Relaxed surfaces of NaTl4In5Se10 (I4/mcm)

Miller indices refer to the conventional cell with roughly a = 8.0 Å, c = 34.3 Å. A slab's termination, or an adsorbate's site, needn't be the most stable one. Unless it was free, the lattice is the bulk crystal's, which may come from another functional.

A (100) slab (30 In, 6 Na, 60 Se and 24 Tl atoms), relaxed in r2SCAN+rVV10:
120
Lattice="7.9919 0 0 0 34.2788 0 0 0 25.6296" pbc="T T F"
Se 2.546 0 7.424
Se 5.3 3.496 7.403
Se 2.692 13.643 7.403
Se 5.446 17.139 7.424
Se 2.692 20.635 7.403
Se 5.3 30.783 7.403
Se 2.41 6.939 7.522
Se 5.582 10.201 7.522
Se 5.582 24.078 7.522
Se 2.41 27.34 7.522
In 3.964 1.729 8.738
In 4.027 15.411 8.738
In 4.027 18.868 8.738
In 3.964 32.55 8.738
In 3.874 5.178 8.768
In 3.996 8.57 8.751
In 4.118 11.961 8.768
In 4.118 22.318 8.768
In 3.996 25.709 8.751
In 3.874 29.1 8.768
Tl 7.982 1.725 8.868
Tl 7.874 5.122 8.896
Tl 0.117 12.017 8.896
Tl 0.01 15.414 8.868
Tl 0.01 18.864 8.868
Tl 0.117 22.262 8.896
Tl 7.874 29.157 8.896
Tl 7.982 32.554 8.868
Na 0 8.57 9.208
Na 0 25.709 9.208
Se 5.4 0 10.147
Se 2.591 17.139 10.147
Se 2.537 3.41 10.21
Se 5.383 6.852 10.192
Se 2.609 10.287 10.192
Se 5.455 13.729 10.21
Se 5.455 20.55 10.21
Se 2.609 23.991 10.192
Se 5.383 27.427 10.192
Se 2.537 30.868 10.21
Se 1.363 0 11.382
Se 6.603 3.43 11.407
Se 1.412 6.874 11.425
Se 6.58 10.265 11.425
Se 1.389 13.71 11.407
Se 6.629 17.139 11.382
Se 1.389 20.569 11.407
Se 6.58 24.014 11.425
Se 1.412 27.404 11.425
Se 6.603 30.849 11.407
In 0 1.717 12.815
Tl 3.996 1.702 12.815
Tl 3.996 5.119 12.815
In 0 5.157 12.815
In 0 8.57 12.815
Na 3.996 8.57 12.815
In 0 11.983 12.815
Tl 3.996 12.02 12.815
In 0 15.422 12.815
Tl 3.996 15.438 12.815
Tl 3.996 18.841 12.815
In 0 18.857 12.815
In 0 22.296 12.815
Tl 3.996 22.258 12.815
In 0 25.709 12.815
Na 3.996 25.709 12.815
In 0 29.122 12.815
Tl 3.996 29.16 12.815
In 0 32.561 12.815
Tl 3.996 32.577 12.815
Se 6.629 0 14.247
Se 1.389 3.43 14.222
Se 6.58 6.874 14.204
Se 1.412 10.265 14.204
Se 6.603 13.71 14.222
Se 1.363 17.139 14.247
Se 6.603 20.569 14.222
Se 1.412 24.014 14.204
Se 6.58 27.404 14.204
Se 1.389 30.849 14.222
Se 5.455 3.41 15.42
Se 2.609 6.852 15.438
Se 5.383 10.287 15.438
Se 2.537 13.729 15.42
Se 2.537 20.55 15.42
Se 5.383 23.991 15.438
Se 2.609 27.427 15.438
Se 5.455 30.868 15.42
Se 2.591 0 15.483
Se 5.4 17.139 15.483
Na 0 8.57 16.421
Na 0 25.709 16.421
Tl 0.117 5.122 16.733
Tl 7.874 12.017 16.733
Tl 7.874 22.262 16.733
Tl 0.117 29.157 16.733
Tl 0.01 1.725 16.761
Tl 7.982 15.414 16.761
Tl 7.982 18.864 16.761
Tl 0.01 32.554 16.761
In 4.027 1.729 16.891
In 4.118 5.178 16.862
In 3.996 8.57 16.879
In 3.874 11.961 16.862
In 3.964 15.411 16.891
In 3.964 18.868 16.891
In 3.874 22.318 16.862
In 3.996 25.709 16.879
In 4.118 29.1 16.862
In 4.027 32.55 16.891
Se 5.582 6.939 18.108
Se 2.41 10.201 18.108
Se 2.41 24.078 18.108
Se 5.582 27.34 18.108
Se 5.446 0 18.206
Se 2.692 3.496 18.226
Se 5.3 13.643 18.226
Se 2.546 17.139 18.206
Se 5.3 20.635 18.226
Se 2.692 30.783 18.226

A (101) slab (20 In, 4 Na, 40 Se and 16 Tl atoms), relaxed in r2SCAN+rVV10 with the first 42 atoms held:
80
Lattice="7.9919 0 0 -3.9959 17.599 0 0 0 31.5337" pbc="T T F"
Se 2.587 9.661 11.683
Se 1.409 6.123 12.068
In 0 0.771 12.267
Tl 3.996 0.764 12.265
Se -2.604 13.02 12.449
Se -1.409 9.394 12.83
In 0 4.131 13.05
Tl 3.996 4.096 13.042
Se 2.602 16.375 13.233
Se 1.392 12.745 13.629
In 0 7.439 13.821
Na 3.996 7.439 13.821
Se 1.392 2.132 14.013
Se -1.394 16.101 14.409
In 0 10.746 14.592
Tl 3.996 10.781 14.6
Se 6.583 5.483 14.812
Se 5.388 1.857 15.193
In 0 14.106 15.376
Tl 3.996 14.113 15.377
Se 1.409 8.754 15.574
Se 2.587 5.216 15.959
In 0 17.463 16.158
Tl 3.996 17.456 16.157
Se -1.392 12.113 16.341
Se 5.405 8.487 16.722
Tl 0 3.189 16.933
In 3.996 3.223 16.941
Se 1.394 15.468 17.124
Se 2.604 11.838 17.52
Na 0 6.531 17.713
In 3.996 6.531 17.713
Se 2.604 1.225 17.905
Se -2.602 15.194 18.301
In 3.996 9.839 18.484
Tl 0 9.873 18.492
Se 5.405 4.576 18.703
Se 6.6 0.949 19.085
Tl 0 13.206 19.269
In 3.996 13.199 19.267
Se 2.587 7.847 19.466
Se 1.409 4.308 19.851
Se 5.237 3.812 7.378
Se 2.348 7.167 8.259
Tl -0.027 0.987 8.394
In 4.51 1.937 8.936
Se 5.51 10.312 9.017
Tl -0.211 4.823 9.08
In 3.761 5.17 9.067
Se 1.397 17.25 9.206
Se 2.667 13.661 9.676
In 3.991 8.403 9.85
Se 2.53 3.081 10.126
Na 0.048 8.179 10.271
Se -2.559 17.015 10.554
In 4.007 11.66 10.669
Se 5.377 6.378 10.802
Tl -0.035 11.691 10.84
Se 6.629 2.768 11.249
Tl 0.211 15.087 11.314
In 3.996 15.004 11.438
In 3.996 16.565 20.096
Tl -0.211 16.482 20.22
Se 5.358 11.202 20.285
Tl 4.031 2.279 20.694
Se -1.381 7.592 20.731
In -0.011 2.31 20.865
Se 2.559 14.554 20.98
Na 3.948 5.791 21.262
Se 1.466 10.888 21.407
In 0.005 5.567 21.684
Se 1.329 0.308 21.858
Se -1.397 14.319 22.328
Se 6.478 3.658 22.517
In 0.235 8.8 22.467
Tl 4.207 9.146 22.453
In -0.514 12.032 22.597
Tl 4.023 12.983 23.14
Se 1.648 6.803 23.274
Se -1.242 10.158 24.155
